Relaxed structures: Gd3Si5 on CdTe(110)

The contact is strained to fit the semiconductor's face, in one or more orientations, and the learned potential PET-MAD chose the terminations. DFT then relaxed each cell, with the semiconductor's middle held.

A periodic cell with two interfaces (Cd34Gd30Si40Te37), relaxed in r2SCAN:
141
Lattice="4.6391 6.5606 0 -9.2781 6.5606 0 -2.0104 4.4897 43.8178" pbc="T T T"
Cd 0 0 0
Te -2.32 1.64 0
Cd -4.639 6.561 0
Cd 0 6.561 0
Te -6.959 8.201 0
Te -2.32 8.201 0
Cd -2.32 3.28 2.32
Te -4.639 4.92 2.32
Te 0 4.92 2.32
Cd -6.959 9.841 2.32
Cd -2.32 9.841 2.32
Te -4.639 11.481 2.32
Cd -4.639 6.561 4.639
Cd 0 6.561 4.639
Te -6.959 8.201 4.639
Te -2.319 8.201 4.639
Te 2.32 8.201 4.639
Cd -4.639 13.121 4.639
Te -0.004 4.924 6.932
Cd -6.96 9.868 6.9
Te -4.644 11.464 6.9
Cd -2.336 3.281 6.965
Te -4.657 4.905 7.002
Cd -2.331 9.803 6.995
Cd 0.025 6.685 9.135
Te -6.922 8.092 9.092
Cd -4.673 13.189 9.132
Te -2.386 8.136 9.325
Te 2.326 8.306 9.386
Cd -4.668 6.364 9.457
Cd -7.019 9.835 11.245
Te -4.629 11.357 11.265
Te -0.007 5.008 11.387
Cd -2.429 3.553 11.613
Cd -2.237 9.849 11.561
Te -4.752 5.066 11.972
Cd 1.473 5.674 13.736
Te -7.395 8.45 13.66
Cd -4.799 12.853 13.652
Te -2.86 8.56 14.445
Te -2.176 2.966 14.592
Gd -2.542 5.773 16.008
Gd 0.589 3.532 16.06
Gd -5.602 7.983 16.063
Gd -0.236 9.04 16.074
Gd -3.341 11.238 16.116
Gd 2.862 6.859 16.214
Si -5.232 5.226 16.956
Si 0.119 6.3 16.999
Si -8.345 7.411 17.107
Si -5.997 10.673 17.096
Si -3.542 4.016 18.148
Si -1.55 7.506 18.161
Si -9.996 8.603 18.313
Si -4.349 9.51 18.302
Si -6.772 6.306 18.37
Si -7.594 11.77 18.395
Gd -7.176 9.039 19.351
Gd -4.861 12.33 19.352
Gd -0.962 4.688 19.465
Gd -4.127 6.844 19.455
Gd 1.317 7.908 19.459
Gd -1.764 10.185 19.457
Si -3.695 4.124 20.494
Si -1.397 7.407 20.505
Si -9.663 8.346 20.698
Si -4.717 9.763 20.7
Si -7.046 6.492 20.755
Si -7.272 11.558 20.793
Si 0.233 6.262 21.716
Si -2.989 8.544 21.72
Si 2.534 9.56 21.729
Si -0.661 11.82 21.74
Gd -0.226 9.044 22.745
Gd -2.544 5.773 22.756
Gd -5.586 7.928 22.907
Gd -8.786 10.165 22.909
Gd -3.273 11.197 22.904
Gd -6.45 13.468 22.896
Si -6.033 10.695 23.77
Si -3.704 13.97 23.807
Si -0.003 6.428 24.091
Si -2.762 8.384 24.103
Si 2.283 9.733 24.133
Si -0.399 11.628 24.134
Si -4.478 9.6 25.154
Si -7.574 11.783 25.164
Si -2.136 12.861 25.152
Si -5.263 15.071 25.176
Gd -7.184 9.053 26.239
Gd -4.876 12.329 26.205
Gd -0.95 4.661 26.344
Gd -4.123 6.908 26.324
Gd 1.351 7.913 26.326
Gd -1.824 10.157 26.315
Si 0.904 10.701 27.116
Si -1.364 7.412 27.291
Si -4.558 9.674 27.531
Si -2.295 12.944 27.517
Si -7.488 11.728 27.556
Si -5.118 14.961 27.576
Si 2.418 9.612 28.528
Si -0.599 11.764 28.63
Si -2.89 8.489 28.694
Si 0.151 6.354 28.761
Gd -2.593 5.737 29.61
Gd -5.623 7.971 29.666
Gd -0.207 9.115 29.719
Gd -8.909 10.174 29.879
Gd -3.281 11.16 29.863
Gd -6.491 13.579 29.905
Te -3.639 13.955 30.965
Te -6.12 10.726 31.137
Te 2.357 9.838 31.764
Cd -0.678 6.793 31.977
Cd -3.693 7.369 32.111
Te -1.924 9.832 32.269
Cd -2.128 4.277 34.49
Te -4.32 12.944 34.457
Te -9.031 12.54 34.553
Te -4.227 6.218 34.687
Cd -2.03 11.355 34.664
Cd -6.5 11.37 34.901
Cd 0.253 7.732 36.82
Te -1.966 9.49 36.836
Cd -4.254 7.866 36.948
Te -6.648 9.393 36.876
Cd -4.354 14.309 36.867
Te -6.694 15.913 36.886
Cd -2.01 4.49 39.179
Te -4.33 6.13 39.179
Cd -6.649 11.05 39.179
Cd -2.01 11.05 39.179
Te -8.969 12.69 39.179
Te -4.33 12.69 39.179
Cd -4.33 7.77 41.498
Cd 0.309 7.77 41.498
Te -6.65 9.41 41.498
Te -2.01 9.41 41.498
Cd -4.33 14.331 41.498
Te -6.649 15.971 41.498

A periodic cell with two interfaces (Cd37Gd24Si31Te40), relaxed in r2SCAN:
132
Lattice="0 6.5606 0 -13.9172 0 0 -5.9739 -2.6657 42.6143" pbc="T T T"
Cd -9.278 0 0
Cd -4.639 0 0
Cd 0 0 0
Te -11.598 1.64 0
Te -6.959 1.64 0
Te -2.32 1.64 0
Cd -11.598 3.28 2.32
Cd -6.959 3.28 2.32
Cd -2.32 3.28 2.32
Te -13.917 4.92 2.32
Te -9.278 4.92 2.32
Te -4.639 4.92 2.32
Cd -13.917 0 4.639
Cd -9.278 0 4.639
Cd -4.639 0 4.639
Te -11.598 1.64 4.639
Te -6.959 1.64 4.639
Te -2.32 1.64 4.639
Cd -6.938 3.411 6.834
Te -9.334 4.901 6.913
Te -4.56 4.919 6.937
Cd -2.256 3.225 6.996
Cd -11.678 3.282 6.965
Te -13.943 4.974 7.045
Te -6.956 1.585 8.971
Cd -9.368 0.1 9.148
Cd -4.588 0.048 9.232
Te -11.722 1.627 9.285
Te -2.241 1.641 9.369
Cd -13.92 -0.168 9.561
Cd -7.106 3.423 11.064
Te -9.391 4.973 11.408
Te -4.681 4.868 11.477
Cd -2.221 3.419 11.613
Cd -11.51 3.128 11.664
Te -13.78 4.962 12.052
Te -7.446 1.394 13.017
Gd -4.891 0.198 13.903
Te -2.232 1.601 13.891
Te -10.895 1.708 14.165
Cd -9.981 4.871 14.323
Gd -13.555 0.36 14.826
Gd -6.862 3.693 14.979
Si -4.144 4.577 15.533
Gd -8.344 0.485 15.897
Gd -15.301 3.725 15.992
Si -12.539 4.794 16.419
Si -5.516 1.624 16.491
Si -5.786 -0.711 16.573
Si -12.811 2.451 16.671
Gd -3.029 0.29 17.143
Gd -10.019 3.502 17.169
Si -14.248 -0.614 17.655
Si -7.303 2.606 17.676
Si -7.591 4.981 17.908
Si -14.662 1.808 18.08
Gd -4.653 3.755 18.36
Gd -11.636 0.441 18.453
Si -8.832 1.097 18.782
Si -15.723 4.424 18.825
Gd -6.004 0.463 19.356
Gd -12.94 3.752 19.397
Si -3.08 1.675 19.776
Si -10.044 4.945 19.796
Si -3.34 -0.698 19.943
Si -10.292 2.561 20.015
Gd -14.532 0.261 20.569
Gd -7.585 3.555 20.57
Si -4.845 2.566 21.112
Si -11.794 -0.714 21.184
Si -12.044 1.637 21.344
Si -5.061 4.919 21.285
Gd -16.108 3.723 21.727
Gd -9.169 0.417 21.768
Si -6.369 1.17 22.278
Si -13.324 4.423 22.338
Gd -3.555 0.442 22.701
Gd -10.563 3.671 22.855
Si -14.594 1.697 23.255
Si -7.721 4.934 23.326
Si -14.849 -0.655 23.421
Si -7.853 2.597 23.4
Gd -5.156 3.597 23.963
Gd -12.139 0.337 24.059
Si -9.48 1.468 24.625
Si -16.445 2.417 24.559
Si -9.567 -0.866 24.683
Si -16.409 4.718 24.719
Gd -6.811 0.399 25.14
Gd -13.769 3.717 25.145
Si -4.18 -0.477 25.3
Si -11.012 2.806 25.715
Gd -8.208 3.665 26.165
Gd -15.452 0.407 26.282
Te -5.509 2.407 26.964
Te -12.719 -0.798 27.249
Gd -9.991 0.53 27.324
Cd -5.055 -1.393 27.54
Cd -12.778 2.183 27.678
Cd -15.255 3.376 28.243
Te -7.697 -0.996 28.565
Te -16.649 -0.814 28.972
Te -10.655 2.112 30.094
Cd -8.144 0.785 30.822
Te -5.878 2.42 30.831
Te -15.21 2.322 31.08
Cd -17.607 0.718 31.209
Cd -12.82 0.925 31.333
Te -8.213 -0.94 33.172
Cd -5.969 3.769 33.238
Te -12.929 -1.033 33.323
Te -17.631 -1.025 33.43
Cd -15.335 3.932 33.35
Cd -10.512 4.178 33.648
Cd -8.227 0.555 35.607
Te -10.582 2.215 35.629
Cd -17.589 0.646 35.694
Cd -12.962 0.621 35.666
Te -15.251 2.27 35.662
Te -5.991 2.277 35.658
Te -17.572 -1.026 37.975
Te -12.933 -1.026 37.975
Te -8.293 -1.026 37.975
Cd -15.252 3.895 37.975
Cd -10.613 3.895 37.975
Cd -5.974 3.895 37.975
Cd -17.572 0.615 40.295
Cd -12.933 0.615 40.295
Cd -8.293 0.615 40.295
Te -15.252 2.255 40.295
Te -10.613 2.255 40.295
Te -5.974 2.255 40.295

A periodic cell with two interfaces (Cd33Gd24Si31Te36), relaxed in r2SCAN:
124
Lattice="0 6.5606 0 -13.9172 0 0 6.7171 -0.2055 39.5277" pbc="T T T"
Cd -9.278 0 0
Cd -4.639 0 0
Cd 0 0 0
Te -11.598 1.64 0
Te -6.959 1.64 0
Te -2.32 1.64 0
Cd -11.598 3.28 2.32
Cd -6.959 3.28 2.32
Cd -2.319 3.28 2.32
Te -9.278 4.92 2.32
Te -4.639 4.92 2.32
Te 0 4.92 2.32
Cd -9.278 0 4.639
Cd -4.639 0 4.639
Cd 0 0 4.639
Te -11.598 1.64 4.639
Te -6.959 1.64 4.639
Te -2.32 1.64 4.639
Cd -6.954 3.456 6.818
Te -9.387 4.861 6.889
Te -4.537 4.894 6.857
Cd -11.692 3.187 7.027
Cd -2.233 3.205 7.058
Te 0.006 4.966 7.066
Te -7.017 1.51 8.84
Cd -4.497 0.24 8.98
Cd -9.322 6.482 9.186
Te -11.62 1.596 9.406
Cd -0.067 6.493 9.504
Te -2.229 1.775 9.565
Cd -7.096 3.259 10.932
Te -4.778 4.874 10.938
Cd -11.336 3.347 11.629
Te -9.099 5.118 11.622
Te -0.008 4.694 11.93
Gd -2.842 3.055 12.525
Te -5.779 2.004 13.199
Cd -0.945 0.491 13.491
Gd -6.492 5.521 13.519
Te -10.514 2.218 14.131
Te -3.563 5.449 14.344
Gd 0.64 3.28 14.798
Si -2.024 2.324 15.377
Si -8.619 6.243 15.497
Gd 2.307 -0.022 15.966
Gd -4.742 3.098 15.951
Si -7.233 4.447 16.363
Si -0.517 5.347 16.388
Si -0.32 1.115 16.473
Si -7.558 1.863 16.466
Gd -3.088 0.047 17.135
Gd -10.03 3.384 17.097
Si -5.793 0.937 17.645
Si 1.197 4.313 17.604
Si 1.441 1.96 17.89
Si -5.493 5.107 17.979
Gd -1.502 3.193 18.293
Gd -8.451 6.389 18.454
Si -4.378 2.487 18.824
Si 2.654 5.775 18.828
Gd -0.149 -0.096 19.322
Gd -7.158 3.107 19.339
Si -10.084 1.919 19.744
Si -3.076 5.241 19.745
Si -2.814 1.05 19.931
Si -9.771 4.296 19.983
Gd 1.407 3.366 20.542
Gd -5.549 0.062 20.572
Si -8.29 1.02 21.125
Si -1.309 4.35 21.076
Si -1.078 1.963 21.278
Si -8.011 5.189 21.358
Gd -3.974 3.175 21.72
Gd 2.986 6.431 21.748
Si -6.786 2.496 22.23
Si 0.157 5.829 22.284
Gd -2.648 -0.103 22.684
Gd -9.601 3.133 22.784
Si 1.41 1.922 23.186
Si -5.482 5.246 23.214
Si -5.266 1.047 23.438
Si 1.66 4.317 23.406
Gd -1.009 3.337 23.838
Gd -7.983 0.054 23.964
Si 3.182 1.008 24.521
Si -3.641 4.393 24.527
Si 3.45 5.241 24.631
Si -3.523 2.046 24.718
Gd -6.362 3.242 25.033
Gd 0.565 -0.085 25.165
Si -9.164 2.303 25.65
Gd 2.024 3.175 26.032
Gd -4.754 6.396 26.175
Cd -0.953 2.611 27.088
Gd 3.786 -0.032 27.197
Cd -7.314 1.717 27.496
Te -7.326 5.199 27.464
Cd -4.678 2.778 27.745
Te -2.782 4.868 28.031
Te 1.147 5.264 28.032
Te 4.425 1.485 29.984
Te -0.382 1.726 30.139
Te -4.806 1.385 30.335
Cd -7.157 6.378 30.332
Cd 1.872 0.074 30.446
Cd -2.41 6.342 30.408
Cd 4.361 3.03 32.517
Te -7.235 4.666 32.549
Te 2.08 4.743 32.537
Cd -4.88 3.072 32.584
Cd -0.26 3.087 32.585
Te -2.574 4.693 32.66
Te -4.881 1.435 34.889
Te -0.242 1.435 34.889
Te 4.398 1.435 34.889
Cd -7.2 6.355 34.889
Cd -2.561 6.355 34.889
Cd 2.078 6.355 34.889
Cd -4.881 3.075 37.208
Cd -0.242 3.075 37.208
Cd 4.398 3.075 37.208
Te -7.2 4.715 37.208
Te -2.561 4.715 37.208
Te 2.078 4.715 37.208
